Relaxed structures: Pm-3m KMgF3(100) on I4/mmm Sr2ZnN2(001)

1 cell of KMgF3(100) on 1 of Sr2ZnN2(001), with [001] along [010]; the film is strained by −2.8% and −2.8% in the plane and +1.9% along its normal. The learned potential PET-MAD placed the film on the substrate, for up to three pairs of terminations. DFT then relaxed up to 6 Å on each side of the interface, with the rest of the substrate held and the rest of the film rigid, and the same atoms of each slab alone.

The interface (15 F, 5 K, 5 Mg, 8 N, 8 Sr and 4 Zn atoms), relaxed in r2SCAN+rVV10:
45
Lattice="3.8412 0 0 0 3.8412 0 0 0 57.6" pbc="T T F"
Sr 0.005 0.002 7.115
N 1.924 1.92 7.405
Zn 1.922 1.922 9.225
N 1.92 1.92 11.049
Sr 3.837 0 11.231
Sr 1.921 1.921 13.576
N 0 0 13.772
Zn 0 0 15.598
N 0 0 17.424
Sr 1.921 1.921 17.62
Sr 0 0 19.967
N 1.921 1.921 20.164
Zn 1.921 1.921 21.99
N 1.921 1.921 23.816
Sr 0 0 24.012
Sr 1.922 1.908 26.345
N 0.001 3.835 26.539
Zn 0.004 3.775 28.353
N 0.009 3.702 30.155
Sr 1.929 1.796 30.458
Mg 0.008 3.706 32.278
F 0.008 1.785 32.407
F 1.929 3.704 32.407
K 1.929 1.778 34.423
F 0.009 3.699 34.37
F 0.009 1.773 36.401
Mg 0.009 3.693 36.391
F 1.929 3.693 36.401
K 1.929 1.769 38.414
F 0.008 3.689 38.414
F 0.008 1.769 40.427
Mg 0.008 3.689 40.427
F 1.929 3.689 40.427
K 1.929 1.769 42.44
F 0.008 3.689 42.44
F 0.008 1.769 44.453
Mg 0.008 3.689 44.453
F 1.929 3.689 44.453
K 1.924 1.764 46.466
F 0.007 3.689 46.469
F 0.006 1.769 48.482
Mg 0.007 3.69 48.492
F 1.927 3.689 48.483
K 1.928 1.768 50.465
F 0.007 3.69 50.508

The strained slab of Pm-3m KMgF3(100) alone (15 F, 5 K and 5 Mg atoms), relaxed in r2SCAN+rVV10:
25
Lattice="3.8412 0 0 0 3.8412 0 0 0 32" pbc="T T F"
F 0.015 1.752 6.895
F 1.938 3.672 6.9
Mg 0.018 3.673 7.022
K 1.942 1.753 8.93
F 0.018 3.673 8.986
F 0.017 1.753 10.989
Mg 0.019 3.674 11
F 1.94 3.675 10.988
K 1.942 1.75 13.012
F 0.021 3.67 13.012
F 0.021 1.75 15.024
Mg 0.021 3.67 15.024
F 1.942 3.67 15.024
K 1.942 1.75 17.037
F 0.021 3.67 17.037
F 0.021 1.75 19.05
Mg 0.021 3.67 19.05
F 1.942 3.67 19.05
K 1.937 1.745 21.063
F 0.02 3.67 21.067
F 0.019 1.75 23.079
Mg 0.02 3.671 23.089
F 1.94 3.67 23.081
K 1.942 1.749 25.063
F 0.02 3.671 25.105

The interface (15 F, 5 K, 5 Mg, 8 N, 8 Sr and 4 Zn atoms), relaxed in r2SCAN+rVV10:
45
Lattice="3.8412 0 0 0 3.8412 0 0 0 57.6" pbc="T T F"
Sr 0.005 0.002 6.795
N 1.924 1.92 7.085
Zn 1.922 1.922 8.905
N 1.92 1.92 10.729
Sr 3.837 0 10.911
Sr 1.921 1.921 13.255
N 0 0 13.451
Zn 0 0 15.278
N 0 0 17.104
Sr 1.921 1.921 17.3
Sr 0 0 19.647
N 1.921 1.921 19.843
Zn 1.921 1.921 21.669
N 1.921 1.921 23.496
Sr 0 0 23.692
Sr 1.926 1.918 26.029
N 0.004 3.84 26.229
Zn 0.021 3.829 28.049
N 0.039 3.817 29.87
Sr 1.956 1.898 30.073
F 1.968 1.896 32.576
K 0.049 3.816 32.639
F 0.051 1.896 34.619
Mg 1.971 1.896 34.609
F 1.971 3.816 34.62
F 1.973 1.896 36.633
K 0.052 3.815 36.638
F 0.054 1.896 38.653
Mg 1.974 1.896 38.653
F 1.974 3.816 38.653
F 1.974 1.896 40.666
K 0.054 3.816 40.666
F 0.054 1.896 42.679
Mg 1.974 1.896 42.679
F 1.974 3.816 42.679
F 1.974 1.896 44.692
K 0.054 3.816 44.692
F 0.054 1.896 46.713
Mg 1.976 1.898 46.703
F 1.971 3.818 46.711
F 1.973 1.896 48.714
K 0.052 3.816 48.765
Mg 1.972 1.896 50.679
F 0.052 1.896 50.798
F 1.967 3.816 50.801

The strained slab of Pm-3m KMgF3(100) alone (15 F, 5 K and 5 Mg atoms), relaxed in r2SCAN+rVV10:
25
Lattice="3.8412 0 0 0 3.8412 0 0 0 32" pbc="T T F"
F 1.982 1.894 6.901
K 0.062 3.814 6.945
F 0.061 1.894 8.925
Mg 1.982 1.895 8.908
F 1.982 3.815 8.925
F 1.983 1.894 10.934
K 0.063 3.814 10.941
F 0.063 1.895 12.954
Mg 1.984 1.895 12.954
F 1.984 3.815 12.954
F 1.984 1.895 14.966
K 0.063 3.815 14.966
F 0.063 1.895 16.979
Mg 1.984 1.895 16.979
F 1.984 3.815 16.979
F 1.984 1.895 18.992
K 0.063 3.815 18.992
F 0.063 1.895 21.014
Mg 1.985 1.897 21.003
F 1.98 3.817 21.012
F 1.982 1.895 23.014
K 0.062 3.815 23.066
Mg 1.982 1.895 24.979
F 0.061 1.895 25.099
F 1.976 3.815 25.101
